Relaxed structures from a DFT study of an adlayer of CH3C on N-terminated ε-TaN(10-11)

They can include metastable forms and reference structures, such as a clean host or a free molecule. Learned potentials proposed many of the starting structures, and made any amorphous part.

A slab (C28H42N48Ta48), relaxed in rev-vdW-DF2 with the first 56 atoms held:
166
Lattice="10.7408 0 0 0 10.4199 0 0 0 25" pbc="T T F"
N 3.712 1.023 6
N 9.083 3.628 6
N 3.712 6.233 6
N 9.083 8.838 6
Ta 5.541 0 6.553
Ta 0.17 2.605 6.553
Ta 5.541 5.21 6.553
Ta 0.17 7.815 6.553
Ta 2.224 0 6.961
N 7.594 0.559 6.961
Ta 7.594 2.605 6.961
N 2.224 3.164 6.961
Ta 2.224 5.21 6.961
N 7.594 5.769 6.961
Ta 7.594 7.815 6.961
N 2.224 8.374 6.961
Ta 9.648 0 7.369
Ta 4.277 2.605 7.369
Ta 9.648 5.21 7.369
Ta 4.277 7.815 7.369
N 0.735 1.023 7.922
N 6.106 3.628 7.922
N 0.735 6.233 7.922
N 6.106 8.838 7.922
N 5.292 1.023 8.447
N 10.662 3.628 8.447
N 5.292 6.233 8.447
N 10.662 8.838 8.447
Ta 7.12 0 9
Ta 1.75 2.605 9
Ta 7.12 5.21 9
Ta 1.75 7.815 9
Ta 3.803 0 9.408
N 9.174 0.559 9.408
Ta 9.174 2.605 9.408
N 3.803 3.164 9.408
Ta 3.803 5.21 9.408
N 9.174 5.769 9.408
Ta 9.174 7.815 9.408
N 3.803 8.374 9.408
Ta 0.486 0 9.816
Ta 5.857 2.605 9.816
Ta 0.486 5.21 9.816
Ta 5.857 7.815 9.816
N 2.315 1.023 10.369
N 7.685 3.628 10.369
N 2.315 6.233 10.369
N 7.685 8.838 10.369
N 6.872 1.023 10.894
N 1.501 3.628 10.894
N 6.872 6.233 10.894
N 1.501 8.838 10.894
Ta 8.7 0 11.447
Ta 3.33 2.605 11.447
Ta 8.7 5.21 11.447
Ta 3.33 7.815 11.447
N 0.025 0.56 11.847
N 0.034 5.808 11.818
N 5.386 8.395 11.828
Ta 5.387 0.002 11.879
Ta 0.009 2.608 11.867
N 5.399 3.156 11.887
Ta 5.401 5.191 11.912
Ta 0.012 7.833 11.887
Ta 2.081 5.233 12.24
Ta 7.447 7.82 12.241
Ta 2.078 0.003 12.252
Ta 7.434 2.632 12.29
N 9.247 3.64 12.812
N 3.893 6.219 12.842
N 3.931 1.013 12.87
N 9.279 8.849 12.869
N 8.451 1.057 13.242
N 3.104 3.647 13.246
N 8.416 6.229 13.259
N 2.957 8.787 13.309
Ta 10.336 0.004 13.888
Ta 10.334 5.199 13.852
Ta 4.923 7.732 13.865
Ta 4.985 2.594 14.1
Ta 7.082 0.021 14.329
N 1.633 0.632 14.334
Ta 1.579 2.76 14.313
N 6.983 8.372 14.297
Ta 7.038 5.298 14.443
N 1.575 5.867 14.382
N 7.104 3.15 14.605
Ta 9.208 2.443 14.709
Ta 3.646 10.207 14.683
Ta 3.549 5.021 14.793
Ta 9.018 7.558 14.784
Ta 1.564 8.014 14.757
C 1.347 4.719 15.238
C 6.736 7.305 15.265
N 5.432 0.608 15.447
C 1.426 10.086 15.393
C 8.831 0.331 15.544
C 3.447 2.773 15.527
C 9.078 5.293 15.509
C 3.7 7.983 15.553
N 0.253 2.514 15.883
C 6.32 3.182 15.905
N 4.891 5.054 16.337
N 10.487 7.819 16.352
C 4.756 0.145 16.507
H 5.633 8.568 16.542
H 7.038 1.285 16.634
C 6.169 4.564 16.581
C 6.476 7.89 16.607
C 10.071 2.538 16.74
C 1.127 4.89 16.701
C 1.426 0.203 16.811
H 1.623 1.269 16.826
C 0.989 7.913 16.807
H 0.107 4.672 16.949
C 9.261 7.758 16.855
H 7.325 8.481 16.928
C 8.855 0.04 17.019
C 6.862 2.286 16.983
C 3.517 2.494 16.983
C 8.883 5.172 16.982
C 3.796 5.283 16.959
H 1.344 5.915 17.006
C 3.662 7.85 17.043
H 3.621 1.398 17.107
H 0.479 0.048 17.324
H 8.699 4.135 17.262
H 1.736 4.191 17.269
H 8.027 5.754 17.299
H 2.889 7.143 17.305
H 8.015 9.832 17.333
H 9.75 9.934 17.349
H 7.82 2.658 17.354
H 6.279 7.13 17.361
H 2.194 10.135 17.418
H 4.403 2.924 17.459
H 3.357 8.797 17.486
H 8.761 0.937 17.633
H 2.632 2.762 17.582
H 9.72 5.511 17.599
H 4.562 7.524 17.562
H 6.176 2.247 17.83
C 5.251 10.385 17.925
H 6.341 10.31 18.01
C 6.388 4.627 18.112
C 10.258 2.55 18.239
C 8.944 7.681 18.34
C 1.103 8.072 18.322
C 3.521 5.279 18.448
H 4.807 9.497 18.386
H 4.944 0.819 18.549
H 0.095 3.435 18.545
H 7.329 4.229 18.484
H 6.318 5.665 18.467
H 7.932 7.302 18.51
H 0.091 1.665 18.554
H 5.595 4.071 18.629
H 2.536 5.704 18.665
H 2.057 8.474 18.663
H 0.325 8.737 18.711
H 9.305 2.559 18.787
H 0.977 7.099 18.829
H 8.99 8.667 18.826
H 3.529 4.262 18.861
H 9.623 7.02 18.888
H 4.266 5.867 19

A slab (C28H42N48Ta48), relaxed in rev-vdW-DF2 with the first 56 atoms held:
166
Lattice="10.7408 0 0 0 10.4199 0 0 0 25" pbc="T T F"
N 3.712 1.023 6
N 9.083 3.628 6
N 3.712 6.233 6
N 9.083 8.838 6
Ta 5.541 0 6.553
Ta 0.17 2.605 6.553
Ta 5.541 5.21 6.553
Ta 0.17 7.815 6.553
Ta 2.224 0 6.961
N 7.594 0.559 6.961
Ta 7.594 2.605 6.961
N 2.224 3.164 6.961
Ta 2.224 5.21 6.961
N 7.594 5.769 6.961
Ta 7.594 7.815 6.961
N 2.224 8.374 6.961
Ta 9.648 0 7.369
Ta 4.277 2.605 7.369
Ta 9.648 5.21 7.369
Ta 4.277 7.815 7.369
N 0.735 1.023 7.922
N 6.106 3.628 7.922
N 0.735 6.233 7.922
N 6.106 8.838 7.922
N 5.292 1.023 8.447
N 10.662 3.628 8.447
N 5.292 6.233 8.447
N 10.662 8.838 8.447
Ta 7.12 0 9
Ta 1.75 2.605 9
Ta 7.12 5.21 9
Ta 1.75 7.815 9
Ta 3.803 0 9.408
N 9.174 0.559 9.408
Ta 9.174 2.605 9.408
N 3.803 3.164 9.408
Ta 3.803 5.21 9.408
N 9.174 5.769 9.408
Ta 9.174 7.815 9.408
N 3.803 8.374 9.408
Ta 0.486 0 9.816
Ta 5.857 2.605 9.816
Ta 0.486 5.21 9.816
Ta 5.857 7.815 9.816
N 2.315 1.023 10.369
N 7.685 3.628 10.369
N 2.315 6.233 10.369
N 7.685 8.838 10.369
N 6.872 1.023 10.894
N 1.501 3.628 10.894
N 6.872 6.233 10.894
N 1.501 8.838 10.894
Ta 8.7 0 11.447
Ta 3.33 2.605 11.447
Ta 8.7 5.21 11.447
Ta 3.33 7.815 11.447
N 0.038 5.8 11.827
N 5.397 8.393 11.819
N 0.018 0.566 11.861
Ta 0.009 2.614 11.89
N 5.396 3.182 11.876
Ta 5.392 5.207 11.877
Ta 0.019 7.827 11.899
Ta 5.39 10.411 11.858
Ta 7.47 7.804 12.227
Ta 2.058 10.407 12.248
Ta 7.429 2.638 12.293
Ta 2.091 5.226 12.252
N 3.872 0.957 12.799
N 3.914 6.215 12.835
N 9.241 3.65 12.852
N 9.29 8.854 12.863
N 3.086 3.628 13.245
N 8.466 1.085 13.268
N 8.387 6.209 13.336
N 2.972 8.763 13.303
Ta 4.954 7.727 13.845
Ta 10.322 0.014 13.906
Ta 10.331 5.241 13.879
Ta 4.801 2.462 13.954
N 7.013 8.465 14.183
Ta 7.075 0.093 14.346
Ta 1.59 2.727 14.323
N 1.626 0.603 14.367
N 6.697 3.186 14.365
N 1.646 5.819 14.378
Ta 1.625 7.951 14.741
Ta 3.635 10.188 14.68
Ta 9.276 2.553 14.815
Ta 3.617 4.957 14.849
Ta 7.023 5.435 14.784
Ta 9.091 7.643 14.763
C 1.385 4.681 15.228
C 6.815 7.541 15.269
N 5.371 0.838 15.387
C 1.407 10.019 15.389
C 8.755 0.561 15.628
C 3.543 2.833 15.582
C 7.378 3.179 15.556
C 9.131 5.349 15.618
C 3.785 8.089 15.561
N 0.327 2.493 15.95
N 10.63 7.803 16.324
C 4.778 0.236 16.442
N 5.107 5.309 16.377
H 5.685 8.87 16.44
H 7.408 9.181 16.438
C 6.656 8.384 16.483
C 1.229 4.839 16.69
C 1.333 0.001 16.849
C 10.154 2.658 16.807
C 6.723 2.817 16.844
C 6.342 5.545 16.812
C 1.128 7.683 16.786
C 9.413 8.021 16.823
H 6.737 1.735 16.943
H 5.683 3.137 16.892
C 3.911 5.078 16.923
H 1.263 1.074 16.989
H 3.45 1.255 16.994
C 3.388 2.363 16.981
H 0.198 4.765 16.961
H 1.625 5.787 17.036
C 3.86 7.864 17.032
C 8.794 0.416 17.125
C 9.043 5.337 17.119
H 1.738 4.029 17.196
H 3.318 6.937 17.21
H 0.469 9.951 17.322
H 8.354 6.106 17.404
H 6.758 7.879 17.438
H 2.213 10.069 17.401
H 9.805 0.362 17.532
H 2.421 2.57 17.456
H 8.663 4.386 17.503
H 4.847 7.684 17.46
H 8.283 9.953 17.503
H 8.312 1.261 17.625
H 3.378 8.653 17.619
H 4.167 2.711 17.666
H 7.278 3.221 17.701
H 9.95 5.577 17.686
C 5.289 0.168 17.863
H 6.353 10.326 17.933
C 10.307 2.701 18.303
C 6.475 5.741 18.315
C 1.297 7.612 18.297
C 9.171 8.127 18.319
H 5.177 1.138 18.366
C 3.691 4.88 18.409
H 4.716 9.85 18.438
H 8.145 8.435 18.544
H 0.202 1.868 18.647
H 0.056 3.633 18.619
H 2.735 4.394 18.622
H 7.289 6.404 18.616
H 2.227 7.13 18.596
H 5.566 6.169 18.741
H 0.493 7.02 18.745
H 9.34 2.636 18.819
H 6.673 4.785 18.833
H 1.295 8.603 18.78
H 9.827 8.877 18.782
H 4.481 4.274 18.873
H 9.336 7.183 18.857
H 3.671 5.837 18.954
